Relaxed surfaces of Ta3C2 (P-3m1)

Miller indices refer to the conventional cell with roughly a = 3.1 Å, c = 30.2 Å. A slab's termination, or an adsorbate's site, needn't be the most stable one. Unless it was free, the lattice is the bulk crystal's, which may come from another functional.

A (01-17) slab with H added as an adsorbate (C64HTa96), relaxed in HSE06+D4 with the first 80 atoms held:
161
Lattice="6.2521 0 0 -1.563 35.617 0 0 0 22.399" pbc="T T F"
C 1.563 0.026 6.269
C 4.689 0.026 6.269
C 0 11.907 6.293
C 3.126 11.907 6.293
C 1.563 23.873 6.268
C 4.689 23.873 6.268
C 1.563 3.198 6.417
C 4.689 3.198 6.417
Ta 1.563 10.459 6.382
Ta 4.689 10.459 6.382
C 0 15.077 6.449
C 3.126 15.077 6.449
Ta 0 22.369 6.404
Ta 3.126 22.369 6.404
Ta 1.563 34.201 6.38
Ta 4.689 34.201 6.38
Ta 0 1.643 6.533
Ta 3.126 1.643 6.533
C 1.563 6.359 6.55
C 4.689 6.359 6.55
Ta 1.563 13.522 6.561
Ta 4.689 13.522 6.561
C 0 18.24 6.57
C 3.126 18.24 6.57
Ta 0 25.341 6.573
Ta 3.126 25.341 6.573
Ta 0 4.746 6.693
Ta 3.126 4.746 6.693
Ta 1.563 16.623 6.725
Ta 4.689 16.623 6.725
C 1.563 30.024 6.671
C 4.689 30.024 6.671
Ta 0 7.828 6.782
Ta 3.126 7.828 6.782
Ta 1.563 19.693 6.819
Ta 4.689 19.693 6.819
Ta 0 31.52 6.872
Ta 3.126 31.52 6.872
Ta 0 28.539 6.99
Ta 3.126 28.539 6.99
Ta 1.563 -0.002 8.566
Ta 4.689 -0.002 8.566
C 0 1.506 8.638
C 3.126 1.506 8.638
Ta 0 11.877 8.596
Ta 3.126 11.877 8.596
Ta 1.563 23.736 8.588
Ta 4.689 23.736 8.588
C 0 4.655 8.744
C 3.126 4.655 8.744
C 1.563 13.377 8.661
C 4.689 13.377 8.661
C 0 25.22 8.702
C 3.126 25.22 8.702
Ta 1.563 3.047 8.758
Ta 4.689 3.047 8.758
Ta 0 14.921 8.786
Ta 3.126 14.921 8.786
C 1.563 16.532 8.774
C 4.689 16.532 8.774
Ta 1.563 26.766 8.762
Ta 4.689 26.766 8.762
Ta 1.563 6.267 8.924
Ta 4.689 6.267 8.924
C 0 7.826 8.894
C 3.126 7.826 8.894
C 1.563 19.701 8.926
C 4.689 19.701 8.926
Ta 1.563 9.324 9.044
Ta 4.689 9.324 9.044
Ta 0 18.142 8.956
Ta 3.126 18.142 8.956
Ta 1.563 30.009 9.021
Ta 4.689 30.009 9.021
C 0 31.587 8.969
C 3.126 31.587 8.969
Ta 0 21.207 9.075
Ta 3.126 21.207 9.075
Ta 1.563 33.097 9.056
Ta 4.689 33.097 9.056
Ta 0 1.463 10.803
Ta 3.126 1.462 10.803
Ta 1.563 13.33 10.833
Ta 4.689 13.33 10.833
Ta -0.001 25.164 10.821
Ta 3.125 25.164 10.821
Ta -0.001 28.248 10.849
Ta 3.125 28.248 10.849
C 1.563 2.965 10.949
C 4.689 2.965 10.949
Ta 0 4.514 10.925
Ta 3.127 4.513 10.925
C 1.562 26.672 10.911
C 4.688 26.67 10.912
C 0 14.829 10.983
C 3.126 14.829 10.983
Ta 1.563 16.379 10.958
Ta 4.689 16.379 10.959
C 1.563 6.125 11.105
C 4.689 6.125 11.105
Ta 0 7.737 11.094
Ta 3.125 7.737 11.094
C 0 17.991 11.134
C 3.127 17.991 11.134
Ta 1.563 19.598 11.117
Ta 4.689 19.599 11.117
Ta -0.002 31.521 11.121
Ta 3.125 31.521 11.121
C 1.562 9.27 11.215
C 4.688 9.27 11.215
C 0.001 21.131 11.236
C 3.126 21.131 11.236
C 1.562 33.058 11.18
C 4.688 33.059 11.181
Ta 0 10.769 11.288
Ta 3.126 10.769 11.288
Ta 1.563 22.638 11.315
Ta 4.689 22.637 11.316
Ta -0.001 34.542 11.291
Ta 3.124 34.542 11.291
Ta 1.561 29.708 12.85
Ta 4.688 29.705 12.851
Ta 1.563 2.979 13.048
Ta 4.689 2.979 13.048
Ta 4.687 26.742 12.998
Ta 1.561 26.755 12.993
Ta 1.563 6.036 13.142
Ta 4.689 6.036 13.142
Ta 0 14.82 13.084
Ta 3.126 14.82 13.084
Ta 0.001 17.897 13.173
Ta 3.126 17.897 13.173
C -0.001 28.24 13.175
C 3.122 28.24 13.175
C -0.001 4.423 13.294
C 3.125 4.423 13.294
Ta 1.562 9.126 13.309
Ta 4.688 9.125 13.308
C 1.563 16.289 13.311
C 4.689 16.287 13.312
Ta -0.006 20.995 13.33
Ta 3.132 20.995 13.33
Ta 1.559 32.965 13.295
Ta 4.685 32.963 13.295
C 0 7.579 13.418
C 3.126 7.579 13.418
C 1.564 19.442 13.447
C 4.689 19.439 13.445
Ta -0.003 0.291 13.469
Ta 3.123 0.292 13.47
Ta 1.562 12.182 13.494
Ta 4.688 12.182 13.494
Ta -0.014 24.027 13.492
Ta 3.141 24.027 13.492
C -0.001 10.742 13.573
C 3.125 10.742 13.573
C 1.563 22.595 13.592
C 4.689 22.589 13.605
C -0.004 34.419 13.604
C 3.123 34.419 13.604
H 1.562 25.164 14.166

A (01-17) slab with OH added as an adsorbate (C64HOTa96), relaxed in HSE06+D4 with the first 80 atoms held:
162
Lattice="6.2521 0 0 -1.563 35.617 0 0 0 22.399" pbc="T T F"
C 1.563 0.026 6.269
C 4.689 0.026 6.269
C 0 11.907 6.293
C 3.126 11.907 6.293
C 1.563 23.873 6.268
C 4.689 23.873 6.268
C 1.563 3.198 6.417
C 4.689 3.198 6.417
Ta 1.563 10.459 6.382
Ta 4.689 10.459 6.382
C 0 15.077 6.449
C 3.126 15.077 6.449
Ta 0 22.369 6.404
Ta 3.126 22.369 6.404
Ta 1.563 34.201 6.38
Ta 4.689 34.201 6.38
Ta 0 1.643 6.533
Ta 3.126 1.643 6.533
C 1.563 6.359 6.55
C 4.689 6.359 6.55
Ta 1.563 13.522 6.561
Ta 4.689 13.522 6.561
C 0 18.24 6.57
C 3.126 18.24 6.57
Ta 0 25.341 6.573
Ta 3.126 25.341 6.573
Ta 0 4.746 6.693
Ta 3.126 4.746 6.693
Ta 1.563 16.623 6.725
Ta 4.689 16.623 6.725
C 1.563 30.024 6.671
C 4.689 30.024 6.671
Ta 0 7.828 6.782
Ta 3.126 7.828 6.782
Ta 1.563 19.693 6.819
Ta 4.689 19.693 6.819
Ta 0 31.52 6.872
Ta 3.126 31.52 6.872
Ta 0 28.539 6.99
Ta 3.126 28.539 6.99
Ta 1.563 -0.002 8.566
Ta 4.689 -0.002 8.566
C 0 1.506 8.638
C 3.126 1.506 8.638
Ta 0 11.877 8.596
Ta 3.126 11.877 8.596
Ta 1.563 23.736 8.588
Ta 4.689 23.736 8.588
C 0 4.655 8.744
C 3.126 4.655 8.744
C 1.563 13.377 8.661
C 4.689 13.377 8.661
C 0 25.22 8.702
C 3.126 25.22 8.702
Ta 1.563 3.047 8.758
Ta 4.689 3.047 8.758
Ta 0 14.921 8.786
Ta 3.126 14.921 8.786
C 1.563 16.532 8.774
C 4.689 16.532 8.774
Ta 1.563 26.766 8.762
Ta 4.689 26.766 8.762
Ta 1.563 6.267 8.924
Ta 4.689 6.267 8.924
C 0 7.826 8.894
C 3.126 7.826 8.894
C 1.563 19.701 8.926
C 4.689 19.701 8.926
Ta 1.563 9.324 9.044
Ta 4.689 9.324 9.044
Ta 0 18.142 8.956
Ta 3.126 18.142 8.956
Ta 1.563 30.009 9.021
Ta 4.689 30.009 9.021
C 0 31.587 8.969
C 3.126 31.587 8.969
Ta 0 21.207 9.075
Ta 3.126 21.207 9.075
Ta 1.563 33.097 9.056
Ta 4.689 33.097 9.056
Ta -0.002 1.454 10.808
Ta 3.125 1.467 10.8
Ta 1.563 13.331 10.833
Ta 4.689 13.331 10.833
Ta 0.006 25.167 10.822
Ta 3.125 25.167 10.822
Ta 0.001 28.255 10.844
Ta 3.128 28.252 10.842
Ta 0 4.51 10.925
Ta 3.125 4.517 10.926
C 1.566 26.676 10.905
C 4.691 26.675 10.904
C 1.561 2.965 10.951
C 4.689 2.966 10.95
C 0 14.831 10.984
C 3.126 14.831 10.984
Ta 1.563 16.38 10.96
Ta 4.689 16.379 10.96
C 1.561 6.126 11.106
C 4.69 6.126 11.105
Ta 0 7.737 11.094
Ta 3.126 7.738 11.094
C 0.001 17.994 11.135
C 3.126 17.994 11.135
Ta 1.564 19.603 11.118
Ta 4.69 19.604 11.119
Ta 0.01 31.514 11.128
Ta 3.113 31.512 11.133
C 1.563 9.271 11.215
C 4.689 9.271 11.215
C 0.001 21.135 11.238
C 3.127 21.135 11.238
C 4.685 33.044 11.163
C 1.56 33.056 11.206
Ta 0 10.769 11.288
Ta 3.126 10.77 11.287
Ta 1.564 22.642 11.317
Ta 4.69 22.642 11.316
Ta -0.006 34.534 11.291
Ta 3.122 34.532 11.294
Ta 4.698 29.672 12.735
Ta 1.566 2.977 13.05
Ta 4.681 2.978 13.048
Ta 4.695 26.731 12.989
Ta 1.567 26.774 12.977
Ta 1.566 6.035 13.142
Ta 4.685 6.037 13.142
Ta 0 14.821 13.086
Ta 3.127 14.822 13.085
Ta 1.577 29.774 13.062
Ta 0.001 17.904 13.174
Ta 3.128 17.904 13.174
C 0.018 28.247 13.172
C 3.124 28.242 13.161
C -0.003 4.421 13.282
C 3.124 4.426 13.3
Ta 1.563 9.127 13.309
Ta 4.688 9.129 13.309
C 1.564 16.291 13.309
C 4.689 16.292 13.31
Ta 0.003 20.999 13.335
Ta 3.125 21 13.335
Ta 4.68 33.005 13.254
C -0.001 7.579 13.418
C 3.125 7.582 13.418
C 1.564 19.447 13.448
C 4.69 19.447 13.446
Ta 1.548 32.898 13.354
Ta -0.009 0.318 13.479
Ta 3.116 0.29 13.456
Ta 1.563 12.184 13.493
Ta 4.689 12.185 13.494
Ta 0.004 24.043 13.493
Ta 3.127 24.043 13.493
C 0 10.743 13.573
C 3.125 10.744 13.574
C 1.565 22.611 13.599
C 4.691 22.614 13.598
C -0.003 34.423 13.589
C 3.104 34.423 13.589
O 1.529 31.168 14.628
H 0.695 31.114 15.108

A (0001) slab with C2Ta2 beyond the crystal's formula (C14Ta20), relaxed in r2SCAN:
34
Lattice="3.1261 0 0 -1.563 2.7072 0 0 0 62.8196" pbc="T T F"
Ta 0 1.805 7.482
C 1.563 0.902 8.644
Ta 0 0 9.941
C 0 1.805 11.278
Ta 1.563 0.902 12.608
C 0 0 13.89
Ta 0 1.805 15.101
Ta 1.563 0.902 17.571
C 0 0 18.774
Ta 0 1.805 20.06
C 1.563 0.902 21.393
Ta 0 0 22.721
C 0 1.805 24.007
Ta 1.563 0.902 25.217
Ta 0 0 27.688
C 0 1.805 28.893
Ta 1.563 0.902 30.154
Ta 0 1.805 32.665
C 1.563 0.902 33.926
Ta 0 0 35.132
Ta 0 1.805 37.603
C 1.563 0.902 38.813
Ta 0 0 40.098
C 0 1.805 41.426
Ta 1.563 0.902 42.76
C 0 0 44.045
Ta 0 1.805 45.248
Ta 1.563 0.902 47.718
C 0 0 48.93
Ta 0 1.805 50.212
C 1.563 0.902 51.542
Ta 0 0 52.879
C 0 1.805 54.176
Ta 1.563 0.902 55.337

A (0001) slab with Ta beyond the crystal's formula (C10Ta16), relaxed in r2SCAN:
26
Lattice="3.1261 0 0 -1.563 2.7072 0 0 0 52.5078" pbc="T T F"
Ta 1.563 0.902 7.508
C 0 0 8.716
Ta 0 1.805 9.947
Ta 1.563 0.902 12.422
C 0 0 13.626
Ta 0 1.805 14.909
C 1.563 0.902 16.241
Ta 0 0 17.57
C 0 1.805 18.855
Ta 1.563 0.902 20.062
Ta 0 0 22.534
C 0 1.805 23.739
Ta 1.563 0.902 24.999
Ta 0 1.805 27.509
C 1.563 0.902 28.769
Ta 0 0 29.973
Ta 0 1.805 32.445
C 1.563 0.902 33.653
Ta 0 0 34.938
C 0 1.805 36.267
Ta 1.563 0.902 37.598
C 0 0 38.882
Ta 0 1.805 40.086
Ta 1.563 0.902 42.561
C 0 0 43.792
Ta 0 1.805 45
